Relaxed surfaces of K11Rb3P4O16Se3 (P1)

Miller indices refer to the conventional cell with roughly a = 7.7 Å, b = 9.9 Å, c = 10.2 Å, alpha = 86.8°, beta = 72.3°, gamma = 70.9°. A slab's termination, or an adsorbate's site, needn't be the most stable one. Unless it was free, the lattice is the bulk crystal's, which may come from another functional.

A (10-1) slab (33 K, 48 O, 12 P, 9 Rb and 9 Se atoms), relaxed in r2SCAN with the first 42 atoms held:
111
Lattice="9.9072 0 0 3.195 14.1496 0 0 0 30.7257" pbc="T T F"
Rb 6.419 7.754 12.614
K 5.611 13.676 12.844
K 11.709 11.356 12.916
K 7.657 2.92 13.227
Se 2.362 5.903 13.252
K 9.641 7.964 13.84
O 8.896 0.673 14.145
Rb 9.274 13.897 14.052
O 8.28 5.442 14.192
Se 2.919 8.012 14.188
K 5.412 5.185 14.437
O 9.698 10.706 14.443
O 3.363 1.394 14.494
K 5.178 10.598 14.545
K 1.035 2.651 14.563
O 7.533 9.4 14.654
O 3.5 12.725 14.719
O 5.531 2.625 14.761
O 7.552 11.876 15.096
P 8.376 10.565 15.243
P 12.582 13.912 15.306
P 4.229 2.205 15.495
P 8.536 5.352 15.719
O 3.449 3.456 15.982
O 9.404 4.108 16.073
O 11.354 13.375 16.091
K 5.859 13.57 16.078
O 9.279 6.618 16.225
O 0.354 0.607 16.265
Se 3.895 7.941 16.341
O 7.176 5.234 16.46
K 1.775 5.483 16.476
K 11.526 10.788 16.48
O 4.594 1.319 16.72
O 8.719 10.284 16.73
Rb 7.537 2.104 16.848
K 7.106 7.993 17.032
Rb 8.989 13.047 17.58
K 4.986 4.819 17.81
K 1.176 2.5 17.881
K 10.227 8.213 18.193
Se 4.932 11.196 18.217
Se 9.822 1.053 8.048
K 9.066 6.411 8.157
K 8.522 11.718 8.737
K 6.817 2.518 8.889
O 9.3 9.162 8.962
Se 10.276 3.097 9.079
Rb 6.45 8.611 9.142
O 5.56 0.133 9.267
K 11.828 11.524 9.391
K 2.818 0.054 9.48
O 7.127 5.491 9.461
O 4.135 10.281 9.579
O 4.991 4.142 9.809
K 2.736 5.358 9.801
O 6.274 11.561 9.912
O 10.697 7.29 9.961
P 9.879 8.577 10.283
P 5.869 5.286 10.352
O 5.042 6.605 10.374
P 4.924 11.167 10.564
P 5.927 0.002 10.76
K 3.179 8.344 10.937
O 4.097 12.443 10.911
O 10.767 9.623 11
O 10.027 12.895 10.975
O 8.69 8.193 11.211
O 6.69 1.255 11.267
Se 1.194 2.813 11.32
K 9.111 0.259 11.36
K 8.987 5.528 11.529
O 7.819 14.002 11.592
O 6.324 4.943 11.803
O 5.203 10.369 11.875
K 4.516 2.69 12.03
Rb 8.133 10.972 12.006
K 12.258 13.304 18.768
Rb 8.651 4.964 18.975
O 10.529 11.005 19.05
O 1.641 5.531 19.097
K 7.913 10.447 19.337
Se 5.669 13.17 19.324
K 4.54 1.662 19.404
O 8.981 1.974 19.379
O 6.041 6.457 19.614
O 6.897 0.583 19.662
K 3.674 7.641 19.667
O 8.162 7.826 19.701
O 2.836 3.5 20.064
P 7.7 1.78 20.235
O 6.809 3.056 20.165
P 2.012 4.782 20.412
O 11.803 9.301 20.418
P 6.9 7.394 20.498
P 11.011 10.635 20.476
O 6.081 8.655 20.882
O 11.901 11.764 21.033
O 10.619 4.372 21.153
K 0.916 1.691 21.283
O 2.835 5.732 21.304
K 4.182 10.508 21.288
K 5.159 4.745 21.404
O 9.768 10.448 21.402
Rb 10.332 7.352 21.635
Se 6.431 12.936 21.586
O 8.112 1.51 21.703
O 7.363 6.65 21.784
K 10.002 13.282 21.861
Rb 8.357 4.149 22.495
K 7.705 9.695 22.559

A (10-1) slab (33 K, 48 O, 12 P, 9 Rb and 9 Se atoms), relaxed in r2SCAN with the first 42 atoms held:
111
Lattice="9.9072 0 0 3.195 14.1496 0 0 0 30.5665" pbc="T T F"
Rb 6.419 7.754 12.685
K 5.611 13.676 12.916
K 11.709 11.356 12.987
K 7.657 2.92 13.298
Se 2.362 5.903 13.323
K 9.641 7.964 13.911
Rb 9.274 13.897 14.123
O 8.896 0.673 14.216
O 8.28 5.442 14.263
Se 2.919 8.012 14.259
K 5.412 5.185 14.509
O 9.698 10.706 14.515
O 3.363 1.394 14.565
K 1.035 2.651 14.634
K 5.178 10.598 14.617
O 7.533 9.4 14.725
O 5.531 2.625 14.832
O 3.5 12.725 14.79
O 7.552 11.876 15.168
P 8.376 10.565 15.315
P 12.582 13.912 15.377
P 4.229 2.205 15.567
P 8.536 5.352 15.79
O 3.449 3.456 16.053
O 9.404 4.108 16.145
K 5.859 13.57 16.149
O 11.354 13.375 16.162
O 0.354 0.607 16.336
O 9.279 6.618 16.296
Se 3.895 7.941 16.412
O 7.176 5.234 16.531
K 1.775 5.483 16.547
K 11.526 10.788 16.552
O 4.594 1.319 16.791
O 8.719 10.284 16.802
Rb 7.537 2.104 16.919
K 7.106 7.993 17.103
Rb 8.989 13.047 17.651
K 4.986 4.819 17.881
K 1.176 2.5 17.953
K 10.227 8.213 18.264
Se 4.932 11.196 18.289
Se 9.785 0.852 7.974
K 2.323 8.988 8.105
K 9.109 5.996 8.166
O 9.253 8.748 8.531
K 6.87 2.434 8.994
Se 10.438 2.896 8.967
K 8.691 11.464 8.96
Rb 6.515 8.469 9.147
O 8.935 14.075 9.318
K 11.954 12.152 9.436
O 7.12 5.47 9.499
O 4.013 10.291 9.471
K 6.087 14.095 9.464
O 10.874 7.286 9.761
O 6.275 11.379 9.795
O 5.015 4.085 9.875
P 9.921 8.518 9.923
K 2.737 5.234 10.016
O 10.774 9.771 10.25
P 5.862 5.261 10.393
O 5.006 6.572 10.366
P 4.92 11.073 10.475
P 9.173 14.058 10.845
O 4.206 12.392 10.894
O 8.855 8.258 11.009
K 3.211 8.346 11.157
O 10.086 12.839 11.211
O 6.684 1.201 11.325
Se 1.121 2.778 11.328
K 9.137 0.266 11.648
O 7.812 13.917 11.575
K 8.995 5.538 11.666
O 5.161 10.19 11.731
O 6.325 4.98 11.847
Rb 8.066 10.963 12.145
K 4.499 2.635 12.181
K 12.251 13.334 18.855
O 10.605 11.092 19.031
Rb 8.636 4.993 19.108
O 1.634 5.574 19.1
Se 5.592 13.261 19.259
O 8.956 1.975 19.389
O 5.997 6.519 19.45
K 4.519 1.668 19.559
O 6.886 0.574 19.699
O 8.131 7.841 19.663
K 3.66 7.644 19.813
K 7.848 10.443 19.895
O 6.771 3.054 20.138
O 2.804 3.54 20.056
P 7.675 1.791 20.253
P 1.976 4.822 20.427
P 6.865 7.365 20.438
O 11.853 9.343 20.363
P 11.116 10.706 20.454
O 6.048 8.572 20.921
O 12.074 11.805 20.973
O 10.575 4.39 21.133
K 0.876 1.754 21.349
O 2.791 5.745 21.342
K 5.152 4.797 21.403
O 9.916 10.574 21.417
K 4.301 10.461 21.486
Se 6.363 13.185 21.474
O 7.319 6.439 21.595
O 8.087 1.556 21.723
Rb 10.119 7.671 21.8
K 10.108 13.229 21.964
Rb 8.373 4.182 22.598

A (112) slab (33 K, 48 O, 12 P, 9 Rb and 9 Se atoms), relaxed in r2SCAN with the first 42 atoms held:
111
Lattice="10.3201 0 0 4.8443 14.8939 0 0 0 30.3906" pbc="T T F"
Rb 10.221 9.462 12.479
K 4.932 0.4 12.6
K 10.009 2.744 13.285
Se 4.703 5.704 13.415
K 4.946 11.858 13.383
K 11.814 6.716 13.839
K 6.669 3.037 13.912
O 9.188 7.229 13.913
K 6.951 8.64 13.889
O 12.452 9.471 14.195
O 8.54 10.951 14.21
Rb 11.686 12.329 14.177
O 8.697 13.491 14.242
K 6.364 14.741 14.238
O 6.925 0.391 14.278
O 14.117 14.362 14.424
O 8.579 4.888 14.719
O 4.584 9.498 14.904
Se 3.261 2.382 15.127
P 8.415 12.225 15.094
P 8.188 0.295 15.178
P 8.906 6.341 15.156
Se 3.567 4.723 15.254
P 3.106 9.504 15.404
O 8.695 1.724 15.501
O 6.985 12.295 15.693
O 7.718 6.972 15.938
O 10.159 6.316 16.072
Rb 10.168 9.311 16.198
O 13.169 10.793 16.236
O 9.48 12.17 16.224
O 2.833 8.271 16.299
K 5.174 7.134 16.383
K 5.185 0.085 16.475
K 10.436 3.624 16.493
K 4.518 12.875 16.548
O 12.667 14.429 16.482
Rb 6.945 4.168 17.008
K 6.5 10 17.129
K 11.577 12.343 17.814
Se 1.426 0.41 17.944
K 11.99 6.564 17.912
Se 8.013 9.318 7.466
Rb 13.705 14.796 8.01
K 8.008 6.225 8.584
K 10.936 8.534 9.027
O 12.631 12.822 9.422
O 7.452 1.65 9.489
K 10.255 14.815 9.468
O 5.548 14.79 9.623
Rb 10.247 2.939 9.704
O 7.047 4.156 9.747
O 10.176 5.962 9.825
Se 7.767 9.729 9.75
K 4.966 12.06 9.751
O 2.19 4.966 9.893
K 4.7 5.287 10.017
O 11.556 10.663 10.335
P 7.001 2.782 10.455
P 11.448 5.744 10.698
Se 6.158 8.244 10.725
P 12.12 12.056 10.67
O 7.909 14.874 10.663
P 6.387 14.807 10.923
O 5.574 2.483 10.99
O 11.956 7.14 11.15
O 11.038 12.938 11.373
K 2.957 3.056 11.642
O 13.328 11.861 11.646
O 8.003 2.819 11.651
K 8.481 12.399 11.731
O 6.075 13.503 11.726
Rb 13.463 14.82 11.699
O 1.112 1.137 11.786
K 3.181 9.123 11.773
O 11.065 4.868 11.932
K 8.421 5.537 11.935
K 8.54 1.282 18.344
O 5.942 1.954 18.483
K 3.726 3.529 18.481
K 8.372 12.624 18.484
Rb 8.334 6.937 18.635
K 13.281 9.479 18.747
O 9.026 4.032 18.781
O 5.347 5.74 18.809
O 5.453 8.279 18.803
O 8.527 9.916 18.844
O 10.714 8.637 19.082
O 9.993 14.534 19.205
O 11.416 4.402 19.583
P 5.557 1.054 19.692
P 5.066 7.02 19.651
P 9.774 9.68 19.754
O 10.529 11.018 19.922
P 9.944 4.162 20.025
O 3.57 7.115 20.002
Se 4.105 12.559 20.041
Se 5.969 14.078 19.962
O 4.44 1.781 20.469
O 6.802 0.885 20.62
Rb 6.693 3.938 20.671
K 6.594 9.726 20.656
K 2.01 2.205 20.857
O 9.832 2.869 20.87
O 9.455 5.368 20.878
O 5.981 7.01 20.908
K 11.565 6.967 21.028
O 9.274 9.099 21.107
K 11.069 13.172 21.117
K 9.014 0.675 21.656
K 8.158 7.063 22.17

A (1-11) slab (33 K, 48 O, 12 P, 9 Rb and 9 Se atoms), relaxed in r2SCAN with the first 42 atoms held:
111
Lattice="10.7293 0 0 5.1002 13.5034 0 0 0 30.2683" pbc="T T F"
Rb 9.891 3.856 12.365
K 4.366 6.506 12.709
K 4.22 10.964 12.755
K 4.189 0.259 12.989
Se 9.421 8.273 13.114
K 12.022 6.29 13.728
O 13.427 8.77 13.692
K 11.494 11.349 13.742
Rb 0.589 0.719 13.773
O 13.684 12.993 13.794
O 8.348 2.014 13.894
K 5.757 3.064 13.89
O 6.733 11.602 14.154
O 3.288 4.7 14.347
K 6.403 8.934 14.286
O 3.057 2.203 14.366
O 11.709 3.644 14.532
P 8.036 0.68 14.627
O 6.504 0.504 14.801
P 2.474 3.52 14.945
Se 9.155 6.688 14.86
O 9.121 11.907 15.04
Se 6.961 5.851 15.145
P 13.428 8.851 15.25
P 7.631 11.707 15.422
O 12.745 10.165 15.718
O 4.165 8.822 15.767
K 9.273 3.411 15.94
O 12.662 7.649 15.855
O 8.757 0.709 16.005
K 10.038 9.445 16.236
K 4.228 0.986 16.321
O 7.449 10.407 16.252
O 7.153 12.919 16.269
Rb 4.454 11.712 16.368
O 2.58 3.533 16.493
K 4.063 6.04 16.493
Rb 11.687 12.332 17.17
K 1.062 1.479 17.514
K 11.645 5.937 17.559
K 5.985 8.735 17.793
Se 6.117 3.245 17.919
K 2.527 2.46 8.304
Se 12.654 12.946 8.263
K 7.322 5.032 8.477
K 4.903 11.342 8.72
O 0.864 0.536 8.95
K 9.762 2.647 8.987
O 11.864 4.401 8.979
Rb 3.691 6.011 8.987
O 11.491 6.931 8.995
O 4.974 3.202 9.292
K 9.058 8.163 9.25
K 4.682 0.319 9.511
O 6.375 7.092 9.563
O 6.632 9.591 9.597
P 11.219 5.609 9.723
O 9.681 5.364 9.844
O 4.322 8.542 9.964
P 5.842 8.416 10.205
Se 12.563 11.598 10.182
O 7.304 3.339 10.366
P 0.904 0.43 10.492
P 5.779 3.213 10.628
Se 10.358 10.873 10.698
K 12.565 8.403 10.887
O 2.383 0.429 10.98
O 5.295 12.653 10.996
O 10.908 1.669 11.103
O 11.872 5.681 11.147
K 8.186 0.924 11.423
O 5.499 1.905 11.415
O 5.311 4.423 11.482
Rb 2.619 3.276 11.628
K 7.519 5.978 11.609
K 7.366 11.076 11.589
O 6.087 8.364 11.749
O 9.81 4.058 18.447
K 8.27 6.365 18.458
Rb 13.227 9.173 18.452
K 8.642 1.292 18.589
K 7.61 11.559 18.598
O 10.363 10.537 18.75
O 10.477 8.006 18.819
O 3.826 6.723 19.034
O 4.957 10.725 19.086
O 5.047 13.241 19.19
K 3.248 3.977 19.307
P 10.043 9.276 19.59
O 13.563 12.015 19.559
Se 5.734 1.772 19.746
Se 3.577 0.777 19.82
P 15.106 11.985 19.794
O 8.515 9.232 19.873
P 10.013 4.011 19.993
O 6.112 7.079 20.154
O 11.53 3.888 20.281
P 4.587 6.822 20.395
O 9.239 2.827 20.605
O 9.462 5.335 20.612
K 11.097 12.132 20.606
O 10.836 9.351 20.94
K 6.84 4.45 20.982
Rb 12.152 6.5 21.101
K 6.119 9.62 21.112
O 4.385 5.519 21.179
O 3.991 8.037 21.173
K 11.192 1.244 21.299
O 4.667 11.885 21.312
K 13.428 10.094 21.71
Rb 8.602 7.444 21.852

A (120) slab (33 K, 48 O, 12 P, 9 Rb and 9 Se atoms), relaxed in r2SCAN with the first 37 atoms held:
111
Lattice="10.1731 0 0 4.0754 14.7241 0 0 0 29.0517" pbc="T T F"
K 4.241 2.437 12.633
K 9.01 5.712 12.597
Se 13.612 14.636 12.632
K 7.56 2.521 13.084
K 6.607 13.723 13.082
O 9.417 9.599 13.469
O 9.142 13.146 13.451
K 1.995 5.114 13.558
O 4.426 6.093 13.571
Rb 6.526 8.294 13.569
Se 0.777 1.488 13.707
O 3.775 10.006 13.702
O 6.682 4.959 13.796
O 10.773 7.486 13.79
K 11.536 11.405 13.912
O 5.716 11.542 14.152
O 6.14 0.582 14.257
P 5.353 5.296 14.53
P 9.965 8.592 14.518
P 9.412 14.049 14.685
P 4.553 10.753 14.82
O 4.657 3.973 14.974
K 3.051 7.943 15.246
Se 9.897 2.865 15.316
O 8.762 7.989 15.303
O 8.065 14.492 15.323
O 10.866 9.354 15.527
O 3.603 11.706 15.595
Rb 8.09 11.075 15.663
O 10.216 13.211 15.716
O 5.674 6.179 15.761
O 5.148 9.723 15.816
K 12.596 14.214 15.797
K 8.325 5.546 16.083
K 2.992 2.244 16.243
Rb 5.611 13.622 16.446
K 6.529 2.19 16.455
Se 12.191 12.422 6.879
K 6.33 0.466 7.774
K 5.238 5.901 7.915
K 9.351 11.569 8.454
K 5.924 10.778 8.597
Se 12.621 10.863 8.589
O 6.707 3.694 8.723
O 6.535 7.85 8.828
O 2.008 0.24 8.98
O 8.449 13.986 9.027
Rb 3.75 2.57 9.07
O 1.41 4.435 9.062
K 9.172 5.574 9.078
K 13.802 14.213 9.162
O 8.021 1.577 9.346
O 8.229 9.555 9.648
O 3.4 5.886 9.701
P 7.126 14.217 9.83
P 7.306 2.844 9.877
P 7.172 8.49 10.073
P 2.149 5.13 10.22
O 6.562 12.827 10.287
K 10.685 2.331 10.391
O 8.298 3.703 10.717
Se 11.779 11.7 10.65
O 6.132 2.42 10.814
O 6.072 9.243 10.892
O 11.368 6.112 10.963
O 7.846 7.408 10.96
O 3.4 0.362 11.07
Rb 5.751 5.365 11.132
O 2.627 4.037 11.234
K 10.267 8.503 11.174
K 10.122 14.552 11.363
Rb 3.443 8.017 11.562
K 4.701 11.43 11.689
K 8.201 11.197 11.835
K 11.423 11.434 17.236
Se 1.657 5.736 17.331
K 6.539 8.054 17.263
K 4.695 4.835 17.714
K 9.875 8.235 17.69
O 7.773 0.416 18.149
K 4.408 10.893 18.089
O 13.603 13.318 18.216
Rb 8.959 14.001 18.246
O 7.215 4.171 18.254
O 6.845 11.871 18.312
O 2.308 0.875 18.46
O 4.319 2.407 18.546
Se 2.65 7.506 18.55
K 10.054 1.955 18.701
O 8.407 6.328 18.834
O 8.796 10.316 18.846
P 12.509 14.036 19.05
P 7.418 10.869 19.34
P 3.132 1.823 19.381
P 7.454 5.212 19.373
O 11.413 13.006 19.429
O 6.442 9.647 19.472
O 6.107 5.905 19.78
O 2.21 2.981 19.859
K 10.602 4.878 20.184
Rb 6.76 1.859 20.267
K 5.735 13.75 20.288
O 13.132 14.722 20.275
O 3.729 1.063 20.576
O 8.066 4.523 20.608
K 8.42 8.154 20.621
K 5 8.009 20.719
O 7.603 11.536 20.711
Se 11.918 7.836 20.761
K 10.17 11.513 20.928
Rb 4.298 4.159 21.131
